Relaxed surfaces of PaCu3Te4 (P-43m)

Miller indices refer to the conventional cell with roughly a = 6.1 Å. A slab's termination, or an adsorbate's site, needn't be the most stable one. Unless it was free, the lattice is the bulk crystal's, which may come from another functional.

A (100) slab (18 Cu, 6 Pa and 24 Te atoms), relaxed in r2SCAN+rVV10:
48
Lattice="6.0806 0 0 0 12.1611 0 0 0 33.7417" pbc="T T F"
Cu 0 0 8.234
Te 1.611 1.663 9.199
Te 4.47 10.498 9.199
Te 4.17 4.25 9.355
Te 1.91 7.911 9.355
Pa 0 6.081 10.416
Cu 3.04 0 10.821
Cu 5.878 3.033 10.923
Cu 3.04 6.081 10.907
Cu 0.203 9.128 10.923
Pa 0 0 10.978
Te 1.477 4.495 12.355
Te 4.603 7.666 12.355
Te 4.334 1.622 12.549
Te 1.747 10.539 12.549
Cu 0 6.081 13.742
Cu 0 0 13.938
Te 4.342 4.411 15.185
Te 1.738 7.75 15.185
Te 1.577 1.646 15.282
Te 4.503 10.515 15.282
Pa 0 6.081 16.711
Cu 3.04 0 16.873
Cu 5.954 3.04 16.871
Cu 3.04 6.081 16.868
Cu 0.126 9.121 16.871
Pa 0 0 17.031
Te 1.577 4.434 18.46
Te 4.503 7.727 18.46
Te 4.342 1.67 18.557
Te 1.738 10.491 18.557
Cu 0 6.081 19.804
Cu 0 0 20
Te 4.334 4.458 21.192
Te 1.747 7.703 21.192
Te 1.477 1.585 21.387
Te 4.603 10.576 21.387
Cu 3.04 0 22.835
Cu 5.878 3.047 22.819
Pa 0 6.081 22.763
Cu 0.203 9.114 22.819
Cu 3.04 6.081 22.921
Pa 0 0 23.326
Te 4.17 1.83 24.387
Te 1.91 10.331 24.387
Te 1.611 4.418 24.543
Te 4.47 7.743 24.543
Cu 0 6.081 25.507

A (100) slab (9 Cu, 3 Pa and 12 Te atoms), relaxed in r2SCAN+rVV10 with the first 11 atoms held:
24
Lattice="6.0806 0 0 0 6.0806 0 0 0 32.3528" pbc="T T F"
Te 1.651 1.651 12.442
Te 4.429 4.429 12.442
Cu 0 0 13.831
Te 4.429 1.651 15.219
Te 1.651 4.429 15.219
Pa 0 0 16.871
Cu 3.04 0 16.871
Cu 0 3.04 16.871
Te 1.651 1.651 18.522
Te 4.429 4.429 18.522
Cu 0 0 19.911
Cu 0 0 8.118
Te 4.411 1.67 9.078
Te 1.67 4.411 9.078
Pa 0 0 10.822
Cu 3.04 0 10.775
Cu 0 3.04 10.775
Te 4.525 1.555 21.259
Te 1.555 4.525 21.259
Cu 3.04 0 22.799
Cu 0 3.04 22.799
Pa 0 0 23.157
Te 1.813 1.813 24.349
Te 4.268 4.268 24.349

A (311) slab (36 Cu, 12 Pa and 48 Te atoms), relaxed in r2SCAN+rVV10 with the first 38 atoms held:
96
Lattice="14.8943 0 0 -4.9648 16.4662 0 0 0 26.5002" pbc="T T F"
Cu 3.724 3.368 11.417
Cu 11.171 3.368 11.417
Cu 2.482 7.485 11.417
Cu 1.241 11.601 11.417
Cu 8.688 11.601 11.417
Cu 0 15.718 11.417
Pa 2.482 0.748 12.333
Pa 0 8.982 12.333
Te 12.412 1.303 12.673
Te 11.064 5.775 12.673
Te 9.93 9.536 12.673
Te 8.581 14.008 12.673
Te 5.179 1.562 12.831
Te 2.697 9.795 12.831
Te 3.616 5.581 12.99
Te 1.134 13.814 12.99
Cu 0 2.245 13.25
Cu -1.241 6.362 13.25
Cu 6.206 6.362 13.25
Cu -2.482 10.479 13.25
Cu -3.724 14.595 13.25
Cu 3.724 14.595 13.25
Pa 12.412 3.742 14.167
Pa 9.93 11.975 14.167
Te 8.581 0.536 14.506
Te 7.447 4.297 14.506
Te 6.099 8.769 14.506
Te 4.965 12.53 14.506
Te 0.214 4.555 14.665
Te -2.268 12.789 14.665
Te 1.134 0.342 14.823
Te -1.348 8.575 14.823
Cu 3.724 1.123 15.083
Cu 11.171 1.123 15.083
Cu 9.93 5.239 15.083
Cu 1.241 9.356 15.083
Cu 8.688 9.356 15.083
Cu 7.447 13.472 15.083
Cu 5.01 5.677 7.681
Te 4.633 8.105 7.815
Te 11.012 7.98 8.811
Te 8.442 16.173 8.893
Te 4.953 3.652 9.134
Te 12.394 3.849 9.124
Te 9.793 12.027 9.069
Te 0.88 16.46 9.057
Te 2.545 11.377 9.172
Cu 10.258 14.471 9.45
Cu 12.833 6.31 9.454
Cu 6.342 8.663 9.592
Pa 10.02 5.384 9.793
Pa 7.445 13.562 9.829
Cu 8.13 0.362 10.049
Cu -1.739 8.637 10.035
Cu 0.706 0.323 10.065
Cu 4.548 12.525 10.222
Pa 2.054 14.064 10.176
Cu 7.045 4.506 10.275
Pa 4.669 6.408 10.333
Te 8.814 2.733 10.444
Te 1.067 2.757 10.82
Te 0.097 6.477 10.831
Te 6.314 10.869 10.779
Te -1.418 11.042 10.859
Te -2.509 14.697 10.877
Te 4.81 15.023 10.911
Te 7.551 6.867 11.081
Te 3.721 3.544 15.94
Te 0.101 15.635 16.003
Pa 7.178 6.709 16.231
Te 2.63 7.54 16.152
Te 1.427 11.809 16.21
Pa 4.144 14.658 16.27
Te 9.963 7.451 16.388
Cu 7.015 0.686 16.547
Te 7.093 15.556 16.514
Te 8.791 11.45 16.745
Te 11.366 3.137 16.777
Cu -0.891 3.235 16.803
Cu -3.447 11.64 16.776
Cu 6.013 4.018 16.948
Cu 1.479 3.987 17.062
Cu -0.963 12.296 17.098
Pa 3.694 1.364 17.897
Pa 0.793 9.423 17.889
Te 0.911 6.37 18.02
Cu 2.932 11.843 18.237
Te -1.352 14.77 18.209
Cu 3.915 7.984 18.261
Te 0.811 2.011 18.478
Te -1.948 10.408 18.491
Cu 5.889 14.662 18.469
Te 6.519 2.077 18.593
Te 5.651 6.126 18.639
Te 3.599 14.096 19.164
Te 3.007 9.832 19.766

A (310) slab (18 Cu, 6 Pa and 24 Te atoms), relaxed in r2SCAN+rVV10 with the first 20 atoms held:
48
Lattice="6.0806 0 0 0 19.2284 0 0 0 27.2031" pbc="T T F"
Te 4.429 7.525 11.596
Cu 0 2.884 11.679
Cu 0 12.498 11.679
Te 4.429 17.472 11.762
Te 1.651 4.89 12.474
Pa 0 9.614 12.64
Cu 3.04 9.614 12.64
Te 1.651 14.338 12.806
Te 4.429 1.757 13.519
Cu 0 6.73 13.602
Cu 0 16.344 13.602
Te 4.429 11.703 13.685
Te 1.651 18.35 14.397
Pa 0 3.846 14.563
Cu 3.04 3.846 14.563
Te 1.651 8.57 14.729
Te 4.429 15.217 15.441
Cu 0 0.961 15.524
Cu 0 10.576 15.524
Te 4.429 5.935 15.607
Te 5.208 1.513 7.338
Te 1.407 17.049 7.895
Cu 5.787 15.295 8.116
Te 1.222 6.197 8.657
Cu 0.393 19.169 8.843
Pa 0.847 3.351 8.977
Cu 3.657 1.883 9.355
Te 4.841 13.725 9.763
Cu 0.471 8.132 10.123
Te 4.389 4.145 10.194
Te 1.694 10.484 10.488
Pa 0.667 16.093 10.626
Te 1.647 0.988 10.75
Cu 3.543 15.184 11.35
Te 1.599 12.47 16.275
Cu 3.06 17.243 16.361
Pa 0.071 17.24 16.658
Te 1.73 3.12 16.759
Te 4.226 9.63 17.041
Cu 0.656 5.454 17.153
Te 4.335 0.144 17.297
Cu 5.438 7.487 17.369
Cu 0.03 14.182 17.403
Cu 3.547 11.957 17.842
Pa 0.703 10.437 18.265
Te 1.889 15.841 18.358
Te 1.392 7.497 18.761
Te 5.275 12.722 19.479

A (211) slab (30 Cu, 10 Pa and 40 Te atoms), relaxed in r2SCAN+rVV10 with the first 26 atoms held:
80
Lattice="10.5318 0 0 0 17.1984 0 0 0 27.9119" pbc="T T F"
Te 9.578 4.3 11.795
Te 9.578 12.899 11.795
Te 2.557 1.964 12.715
Te 2.557 6.635 12.715
Te 2.557 10.563 12.715
Te 2.557 15.234 12.715
Cu 5.266 2.15 12.822
Cu 5.266 6.449 12.822
Cu 5.266 10.749 12.822
Cu 5.266 15.049 12.822
Cu 8.777 0 14.063
Pa 3.511 4.3 14.063
Te 6.371 4.3 14.063
Cu 8.777 8.599 14.063
Pa 3.511 12.899 14.063
Te 6.371 12.899 14.063
Te 6.068 0 14.278
Te 6.068 8.599 14.278
Te 9.578 2.335 15.197
Te 9.578 6.264 15.197
Te 9.578 10.935 15.197
Te 9.578 14.863 15.197
Cu 1.755 2.15 15.304
Cu 1.755 6.449 15.304
Cu 1.755 10.749 15.304
Cu 1.755 15.049 15.304
Te 9.961 3.675 8.009
Te 9.961 12.274 8.009
Te 2.294 8.553 8.827
Te 2.294 17.152 8.827
Cu 1.366 2.386 9.133
Cu 1.366 10.985 9.133
Te 3.011 4.433 9.271
Te 3.011 13.032 9.271
Pa 0.577 5.936 9.643
Pa 0.577 14.535 9.643
Cu 4.678 0.281 9.813
Cu 4.678 8.88 9.813
Cu 9.602 2.312 10.202
Te 5.82 2.511 10.155
Cu 9.602 10.911 10.202
Te 5.82 11.111 10.155
Te 6.193 6.71 10.329
Cu 3.543 6.751 10.289
Te 6.193 15.309 10.329
Cu 3.543 15.35 10.289
Cu 8.613 6.517 11.194
Cu 8.613 15.116 11.194
Cu 1.673 4.082 11.536
Te 10.122 8.592 11.478
Cu 1.673 12.681 11.536
Te 10.122 17.192 11.478
Pa 7.237 0.557 11.65
Pa 7.237 9.156 11.65
Te 2.518 0.016 16.512
Cu 6.301 3.809 16.513
Te 2.518 8.615 16.512
Cu 6.301 12.408 16.513
Te 2.214 4.288 16.631
Te 2.214 12.887 16.631
Pa 10.114 0.053 17.003
Pa 10.114 8.652 17.003
Cu 8.109 5.763 17.199
Cu 8.109 14.362 17.199
Te 5.591 6.031 17.474
Te 5.591 14.63 17.474
Te 6.851 1.611 17.661
Te 6.851 10.21 17.661
Cu 9.073 2.949 17.849
Cu 9.073 11.548 17.849
Cu 2.165 1.589 18.528
Cu 2.165 10.188 18.528
Pa 6.511 3.986 19.35
Te 9.308 5.111 19.282
Pa 6.511 12.585 19.35
Te 9.308 13.711 19.282
Te 10.4 1.415 19.535
Te 10.4 10.014 19.535
Te 3.956 2.828 19.85
Te 3.956 11.427 19.85
